Relaxed structures: Fd-3m TiW(111) [bcc (111)] on R-3m RbHoS2(10-14)

4 cells of TiW(111) on 2 of RbHoS2(10-14), with [1-21] along [1-210]; the film is strained by +3.6% and −0.6% in the plane and −1.5% along its normal. The learned potential PET-MAD placed the film on the substrate, for up to three pairs of terminations. DFT then relaxed up to 6 Å on each side of the interface, with the rest of the substrate held and the rest of the film rigid, and the same atoms of each slab alone.

The interface (14 Ho, 14 Rb, 28 S, 32 Ti and 32 W atoms), relaxed in r2SCAN+rVV10:
120
Lattice="8.0449 0 0 0 8.9111 0 0 0 48" pbc="T T F"
S 2.013 0.568 7.13
S 6.036 0.568 7.13
Rb 0.006 6.814 7.084
Rb 4.028 6.814 7.084
Ho 0 2.296 7.569
Ho 4.022 2.296 7.569
S 2.012 4.207 7.557
S 6.035 4.207 7.557
S 0.001 2.391 10.212
S 4.023 2.391 10.212
Ho 2.011 4.304 10.319
Ho 6.033 4.304 10.319
Rb 2.013 8.681 10.311
Rb 6.036 8.681 10.311
S 0 6.141 10.531
S 4.022 6.141 10.531
S 2.011 4.248 13.103
S 6.034 4.248 13.103
Rb 0 1.648 13.33
Rb 4.022 1.648 13.33
Ho 0 6.104 13.33
Ho 4.022 6.104 13.33
S 2.011 7.959 13.558
S 6.034 7.959 13.558
S 0 6.064 16.076
S 4.022 6.064 16.076
Rb 2.011 3.464 16.303
Rb 6.034 3.464 16.303
Ho 2.011 7.919 16.303
Ho 6.034 7.919 16.303
S 0 0.863 16.531
S 4.022 0.863 16.531
S 2.011 7.88 19.049
S 6.034 7.88 19.049
Ho 0 0.824 19.276
Ho 4.022 0.824 19.276
Rb 0 5.28 19.276
Rb 4.022 5.28 19.276
S 2.011 2.679 19.504
S 6.034 2.679 19.504
S 4.028 0.791 22.013
S 8.025 0.796 21.997
Rb 2.015 7.083 22.129
Ho 2.005 2.648 22.235
Ho 6.017 2.68 22.256
Rb 5.997 7.076 22.352
S 8.04 4.498 22.521
S 4.004 4.478 22.556
S 1.967 2.446 24.985
S 6.034 2.67 25.029
Rb 7.966 8.905 25.037
S 2 6.303 25.146
Rb 3.998 8.879 25.165
Ho 0.046 4.47 25.325
Ho 3.874 4.365 25.394
S 5.893 6.231 25.881
Ti 1.966 1.874 27.415
Ti 6.137 3.174 27.457
Ti 2.1 6.181 27.514
Ti 6.314 7.959 27.651
W 4.823 5.829 28.288
W 0.747 3.809 28.414
W 4.792 1.386 28.54
W 0.888 8.269 28.576
W 3.483 3.737 29.097
W 7.511 1.471 29.225
W 7.567 5.923 29.208
W 3.536 8.105 29.197
Ti 2.147 1.52 30.079
Ti 6.122 3.719 30.079
Ti 2.203 5.943 30.131
Ti 6.153 8.115 30.137
Ti 4.799 1.478 31.038
Ti 0.776 3.729 31.037
Ti 4.812 5.893 31.021
Ti 0.797 8.174 31.061
W 7.49 1.494 31.925
W 3.46 3.7 31.907
W 7.492 5.925 31.914
W 3.477 8.145 31.939
W 2.124 1.467 32.817
W 6.147 3.695 32.817
W 2.124 5.922 32.817
W 6.147 8.15 32.817
Ti 4.803 1.467 33.717
Ti 0.781 3.695 33.717
Ti 4.803 5.922 33.717
Ti 0.781 8.15 33.717
Ti 7.483 1.468 34.621
Ti 3.461 3.695 34.621
Ti 7.483 5.923 34.621
Ti 3.461 8.151 34.621
W 2.119 1.466 35.522
W 6.141 3.694 35.522
W 2.119 5.922 35.522
W 6.141 8.15 35.522
W 4.801 1.467 36.42
W 0.779 3.694 36.42
W 4.801 5.922 36.42
W 0.779 8.15 36.42
Ti 7.482 1.467 37.298
Ti 3.459 3.695 37.298
Ti 7.482 5.922 37.298
Ti 3.459 8.15 37.298
Ti 2.107 1.468 38.231
Ti 6.129 3.696 38.231
Ti 2.107 5.924 38.231
Ti 6.129 8.152 38.231
W 4.785 1.464 39.188
W 0.763 3.692 39.188
W 4.785 5.92 39.188
W 0.763 8.148 39.188
W 7.455 1.461 39.865
W 3.433 3.689 39.865
W 7.455 5.917 39.865
W 3.433 8.144 39.865
Ti 2.073 1.467 40.844
Ti 6.096 3.695 40.844
Ti 2.073 5.923 40.844
Ti 6.096 8.151 40.844

The strained slab of Fd-3m TiW(111) [bcc (111)] alone (32 Ti and 32 W atoms), relaxed in r2SCAN+rVV10:
64
Lattice="8.0449 0 0 0 8.9111 0 0 0 26.88" pbc="T T F"
Ti 2.186 1.527 6.804
Ti 6.217 3.749 6.804
Ti 2.202 5.982 6.803
Ti 6.219 8.213 6.803
W 4.843 1.525 7.773
W 0.822 3.754 7.773
W 4.845 5.981 7.773
W 0.822 8.208 7.773
W 7.51 1.526 8.446
W 3.487 3.753 8.446
W 7.51 5.981 8.446
W 3.487 8.209 8.446
Ti 2.139 1.525 9.366
Ti 6.161 3.754 9.366
Ti 2.14 5.981 9.366
Ti 6.162 8.208 9.366
Ti 4.805 1.525 10.297
Ti 0.782 3.753 10.297
Ti 4.805 5.981 10.298
Ti 0.782 8.209 10.298
W 7.489 1.525 11.187
W 3.466 3.753 11.188
W 7.489 5.981 11.188
W 3.466 8.209 11.188
W 2.112 1.526 12.088
W 6.135 3.753 12.088
W 2.112 5.981 12.088
W 6.135 8.209 12.088
Ti 4.792 1.526 12.988
Ti 0.769 3.753 12.988
Ti 4.792 5.981 12.988
Ti 0.769 8.209 12.988
Ti 7.471 1.526 13.893
Ti 3.449 3.754 13.893
Ti 7.471 5.982 13.893
Ti 3.449 8.21 13.893
W 2.107 1.525 14.794
W 6.129 3.753 14.794
W 2.107 5.981 14.794
W 6.129 8.209 14.794
W 4.79 1.525 15.692
W 0.767 3.753 15.692
W 4.79 5.981 15.692
W 0.767 8.209 15.692
Ti 7.47 1.526 16.569
Ti 3.448 3.754 16.569
Ti 7.47 5.981 16.569
Ti 3.448 8.209 16.569
Ti 2.095 1.527 17.503
Ti 6.117 3.755 17.503
Ti 2.095 5.983 17.503
Ti 6.117 8.211 17.503
W 4.773 1.523 18.46
W 0.751 3.751 18.46
W 4.773 5.979 18.46
W 0.751 8.206 18.46
W 7.443 1.52 19.137
W 3.421 3.748 19.137
W 7.443 5.976 19.137
W 3.421 8.203 19.137
Ti 2.062 1.526 20.116
Ti 6.084 3.754 20.116
Ti 2.062 5.982 20.116
Ti 6.084 8.21 20.116

The interface (14 Ho, 14 Rb, 28 S, 32 Ti and 32 W atoms), relaxed in r2SCAN+rVV10:
120
Lattice="8.0449 0 0 0 8.9111 0 0 0 48" pbc="T T F"
S 2.013 0.568 7.233
S 6.036 0.568 7.233
Rb 0.006 6.814 7.187
Rb 4.028 6.814 7.187
Ho 0 2.296 7.672
Ho 4.022 2.296 7.672
S 2.012 4.207 7.66
S 6.035 4.207 7.66
S 0.001 2.391 10.315
S 4.023 2.391 10.315
Ho 2.011 4.304 10.421
Ho 6.033 4.304 10.421
Rb 2.013 8.681 10.414
Rb 6.036 8.681 10.414
S 0 6.141 10.634
S 4.022 6.141 10.634
S 2.011 4.248 13.206
S 6.034 4.248 13.206
Rb 0 1.648 13.433
Rb 4.022 1.648 13.433
Ho 0 6.104 13.433
Ho 4.022 6.104 13.433
S 2.011 7.959 13.661
S 6.034 7.959 13.661
S 0 6.064 16.179
S 4.022 6.064 16.179
Rb 2.011 3.464 16.406
Rb 6.034 3.464 16.406
Ho 2.011 7.919 16.406
Ho 6.034 7.919 16.406
S 0 0.863 16.634
S 4.022 0.863 16.634
S 2.011 7.88 19.152
S 6.034 7.88 19.152
Ho 0 0.824 19.379
Ho 4.022 0.824 19.379
Rb 0 5.28 19.379
Rb 4.022 5.28 19.379
S 2.011 2.679 19.607
S 6.034 2.679 19.607
S 4.047 0.789 22.128
S 8.029 0.797 22.101
Rb 2.065 7.058 22.225
Ho 6.018 2.655 22.276
Ho 2.037 2.662 22.381
Rb 5.969 7.064 22.499
S 8.019 4.488 22.575
S 4.073 4.429 22.737
S 1.933 2.566 25.09
Rb 0.001 8.8 25.094
Rb 4.012 0.125 25.313
Ho 0.186 4.612 25.275
S 2.106 6.463 25.286
Ho 3.881 4.465 25.766
S 6.041 2.614 25.862
S 6.022 6.192 25.919
Ti 1.825 2.506 27.568
Ti 6.737 0.945 27.703
Ti 6.566 4.342 27.722
Ti 2.383 6.834 27.68
Ti 4.787 2.469 28.286
Ti 5.232 6.908 28.263
Ti 1.035 4.727 28.631
Ti 1.131 0.228 28.722
W 3.735 4.708 29.209
W 3.781 0.202 29.368
W 7.732 2.502 29.479
W 7.737 6.93 29.451
W 6.362 0.202 30.247
W 2.439 2.456 30.216
W 6.371 4.745 30.266
W 2.418 6.926 30.262
Ti 5.072 2.463 31.113
Ti 5.075 6.91 31.11
Ti 1.023 0.246 31.214
Ti 1.036 4.67 31.198
Ti 3.729 0.243 32.03
Ti 3.711 4.682 31.99
Ti 7.731 2.467 32.078
Ti 7.737 6.913 32.062
W 6.393 0.24 32.941
W 2.37 2.468 32.941
W 6.393 4.696 32.941
W 2.37 6.923 32.941
W 1.035 0.241 33.842
W 5.057 2.468 33.842
W 1.035 4.696 33.842
W 5.057 6.924 33.842
Ti 3.714 0.24 34.742
Ti 7.737 2.468 34.742
Ti 3.714 4.696 34.742
Ti 7.737 6.924 34.742
Ti 6.394 0.241 35.647
Ti 2.371 2.469 35.647
Ti 6.394 4.697 35.647
Ti 2.371 6.925 35.647
W 1.022 0.24 36.543
W 5.044 2.467 36.543
W 1.022 4.695 36.543
W 5.044 6.923 36.543
W 3.708 0.24 37.435
W 7.73 2.467 37.435
W 3.708 4.695 37.435
W 7.73 6.923 37.435
Ti 6.388 0.241 38.314
Ti 2.365 2.468 38.314
Ti 6.388 4.696 38.314
Ti 2.365 6.924 38.314
Ti 1.02 0.24 39.385
Ti 5.042 2.467 39.385
Ti 1.02 4.695 39.385
Ti 5.042 6.923 39.385
W 3.697 0.239 40.051
W 7.72 2.467 40.051
W 3.697 4.694 40.051
W 7.72 6.922 40.051
W 6.381 0.24 40.748
W 2.358 2.467 40.748
W 6.381 4.695 40.748
W 2.358 6.923 40.748

The strained slab of Fd-3m TiW(111) [bcc (111)] alone (32 Ti and 32 W atoms), relaxed in r2SCAN+rVV10:
64
Lattice="8.0449 0 0 0 8.9111 0 0 0 26.88" pbc="T T F"
Ti 6.588 0.273 6.903
Ti 2.566 2.5 6.903
Ti 6.588 4.728 6.903
Ti 2.566 6.956 6.903
Ti 1.089 0.269 7.848
Ti 5.112 2.497 7.848
Ti 1.089 4.724 7.848
Ti 5.112 6.952 7.848
W 3.71 0.268 8.555
W 7.732 2.496 8.555
W 3.71 4.724 8.555
W 7.732 6.952 8.555
W 6.408 0.269 9.452
W 2.385 2.497 9.452
W 6.408 4.725 9.452
W 2.385 6.953 9.452
Ti 1.013 0.269 10.425
Ti 5.035 2.497 10.425
Ti 1.013 4.724 10.425
Ti 5.035 6.952 10.425
Ti 3.7 0.269 11.259
Ti 7.723 2.497 11.259
Ti 3.7 4.724 11.259
Ti 7.723 6.952 11.259
W 6.385 0.269 12.174
W 2.362 2.497 12.174
W 6.385 4.725 12.174
W 2.362 6.952 12.174
W 1.027 0.27 13.075
W 5.049 2.497 13.075
W 1.027 4.725 13.075
W 5.049 6.953 13.075
Ti 3.706 0.27 13.975
Ti 7.729 2.497 13.975
Ti 3.706 4.725 13.975
Ti 7.729 6.953 13.975
Ti 6.386 0.27 14.88
Ti 2.363 2.498 14.88
Ti 6.386 4.726 14.88
Ti 2.363 6.954 14.88
W 1.014 0.269 15.776
W 5.036 2.497 15.776
W 1.014 4.724 15.776
W 5.036 6.952 15.776
W 3.699 0.269 16.668
W 7.722 2.496 16.668
W 3.699 4.724 16.668
W 7.722 6.952 16.668
Ti 6.38 0.27 17.546
Ti 2.357 2.497 17.546
Ti 6.38 4.725 17.546
Ti 2.357 6.953 17.546
Ti 1.011 0.269 18.618
Ti 5.034 2.496 18.618
Ti 1.011 4.724 18.618
Ti 5.034 6.952 18.618
W 3.689 0.268 19.284
W 7.712 2.496 19.284
W 3.689 4.723 19.284
W 7.712 6.951 19.284
W 6.373 0.269 19.981
W 2.35 2.496 19.981
W 6.373 4.724 19.981
W 2.35 6.952 19.981

The interface (14 Ho, 14 Rb, 28 S, 32 Ti and 32 W atoms), relaxed in r2SCAN+rVV10:
120
Lattice="8.0449 0 0 0 8.9111 0 0 0 48" pbc="T T F"
S 2.013 0.568 7.216
S 6.036 0.568 7.216
Rb 0.006 6.814 7.17
Rb 4.028 6.814 7.17
S 2.012 4.207 7.644
S 6.035 4.207 7.644
Ho 0 2.296 7.656
Ho 4.022 2.296 7.656
S 0.001 2.391 10.299
S 4.023 2.391 10.299
Ho 2.011 4.304 10.405
Ho 6.033 4.304 10.405
Rb 2.013 8.681 10.398
Rb 6.036 8.681 10.398
S 0 6.141 10.618
S 4.022 6.141 10.618
S 2.011 4.248 13.19
S 6.034 4.248 13.19
Rb 0 1.648 13.417
Rb 4.022 1.648 13.417
Ho 0 6.104 13.417
Ho 4.022 6.104 13.417
S 2.011 7.959 13.645
S 6.034 7.959 13.645
S 0 6.064 16.163
S 4.022 6.064 16.163
Rb 2.011 3.464 16.39
Rb 6.034 3.464 16.39
Ho 2.011 7.919 16.39
Ho 6.034 7.919 16.39
S 0 0.863 16.618
S 4.022 0.863 16.618
S 2.011 7.88 19.135
S 6.034 7.88 19.135
Ho 0 0.824 19.363
Ho 4.022 0.824 19.363
Rb 0 5.28 19.363
Rb 4.022 5.28 19.363
S 2.011 2.679 19.591
S 6.034 2.679 19.591
S -0.001 0.827 22.077
S 4.046 0.811 22.102
Rb 2.04 7.103 22.201
Ho 2.042 2.666 22.316
Ho 6.029 2.698 22.389
Rb 6.02 7.099 22.459
S 0.022 4.511 22.563
S 4.028 4.501 22.663
Rb 0.011 0.016 25.062
S 2.032 2.509 25.102
Rb 4.059 0.003 25.205
S 2.048 6.387 25.226
S 6.065 2.728 25.259
Ho 0.117 4.485 25.297
Ho 3.938 4.437 25.543
S 6.041 6.256 26.001
W 2.115 2.131 27.559
W 2.155 6.508 27.609
W 6.312 4.168 27.657
W 6.267 8.659 27.805
W 4.902 2.015 28.35
W 4.861 6.434 28.33
W 0.913 4.274 28.378
W 0.961 8.74 28.417
Ti 3.592 4.259 29.025
Ti 7.646 1.998 29.089
Ti 7.645 6.481 29.104
Ti 3.584 8.722 29.103
Ti 2.252 2.059 30.175
Ti 6.265 4.259 30.165
Ti 2.246 6.49 30.209
Ti 6.239 8.696 30.187
W 4.888 2.034 31
W 0.87 4.267 31.045
W 4.872 6.467 31.03
W 0.892 8.727 31.048
W 7.576 2.037 31.887
W 3.549 4.262 31.885
W 7.574 6.485 31.886
W 3.551 8.72 31.897
Ti 2.185 2.032 32.802
Ti 6.207 4.26 32.802
Ti 2.185 6.488 32.802
Ti 6.207 8.715 32.802
Ti 4.864 2.033 33.707
Ti 0.842 4.261 33.707
Ti 4.864 6.488 33.707
Ti 0.842 8.716 33.707
W 7.545 2.032 34.608
W 3.522 4.26 34.608
W 7.545 6.487 34.608
W 3.522 8.715 34.608
W 2.187 2.032 35.509
W 6.21 4.26 35.509
W 2.187 6.488 35.509
W 6.21 8.715 35.509
Ti 4.863 2.033 36.394
Ti 0.84 4.261 36.394
Ti 4.863 6.489 36.394
Ti 0.84 8.717 36.394
Ti 7.538 2.033 37.283
Ti 3.515 4.261 37.283
Ti 7.538 6.489 37.283
Ti 3.515 8.716 37.283
W 2.155 2.033 38.233
W 6.177 4.261 38.233
W 2.155 6.489 38.233
W 6.177 8.717 38.233
W 4.841 2.031 39.172
W 0.818 4.258 39.172
W 4.841 6.486 39.172
W 0.818 8.714 39.172
Ti 7.482 2.034 39.893
Ti 3.459 4.261 39.893
Ti 7.482 6.489 39.893
Ti 3.459 8.717 39.893
Ti 2.052 2.036 40.782
Ti 6.074 4.264 40.782
Ti 2.052 6.491 40.782
Ti 6.074 8.719 40.782

The strained slab of Fd-3m TiW(111) [bcc (111)] alone (32 Ti and 32 W atoms), relaxed in r2SCAN+rVV10:
64
Lattice="8.0449 0 0 0 8.9111 0 0 0 26.88" pbc="T T F"
W 2.251 2.122 6.97
W 6.273 4.35 6.969
W 2.251 6.577 6.969
W 6.273 8.805 6.969
W 4.956 2.122 7.666
W 0.933 4.35 7.666
W 4.955 6.577 7.668
W 0.933 8.805 7.666
Ti 7.647 2.122 8.322
Ti 3.624 4.348 8.322
Ti 7.646 6.577 8.323
Ti 3.624 8.807 8.322
Ti 2.263 2.122 9.389
Ti 6.285 4.35 9.388
Ti 2.263 6.577 9.388
Ti 6.285 8.805 9.388
W 4.933 2.122 10.275
W 0.91 4.35 10.274
W 4.933 6.577 10.276
W 0.91 8.805 10.274
W 7.613 2.122 11.126
W 3.59 4.35 11.126
W 7.612 6.577 11.126
W 3.59 8.806 11.126
Ti 2.233 2.122 12.032
Ti 6.255 4.35 12.032
Ti 2.233 6.577 12.032
Ti 6.255 8.805 12.032
Ti 4.912 2.123 12.937
Ti 0.89 4.351 12.937
Ti 4.912 6.578 12.937
Ti 0.89 8.806 12.937
W 7.593 2.122 13.838
W 3.571 4.349 13.838
W 7.593 6.577 13.838
W 3.571 8.805 13.838
W 2.235 2.122 14.739
W 6.258 4.35 14.739
W 2.235 6.578 14.739
W 6.258 8.805 14.739
Ti 4.911 2.123 15.624
Ti 0.889 4.351 15.624
Ti 4.911 6.579 15.624
Ti 0.889 8.806 15.624
Ti 7.586 2.123 16.513
Ti 3.563 4.351 16.513
Ti 7.586 6.579 16.513
Ti 3.563 8.806 16.513
W 2.203 2.123 17.463
W 6.225 4.351 17.463
W 2.203 6.579 17.463
W 6.225 8.806 17.463
W 4.889 2.121 18.402
W 0.866 4.348 18.402
W 4.889 6.576 18.402
W 0.866 8.804 18.402
Ti 7.53 2.123 19.123
Ti 3.507 4.351 19.123
Ti 7.53 6.579 19.123
Ti 3.507 8.807 19.123
Ti 2.1 2.126 20.013
Ti 6.122 4.354 20.013
Ti 2.1 6.581 20.013
Ti 6.122 8.809 20.013
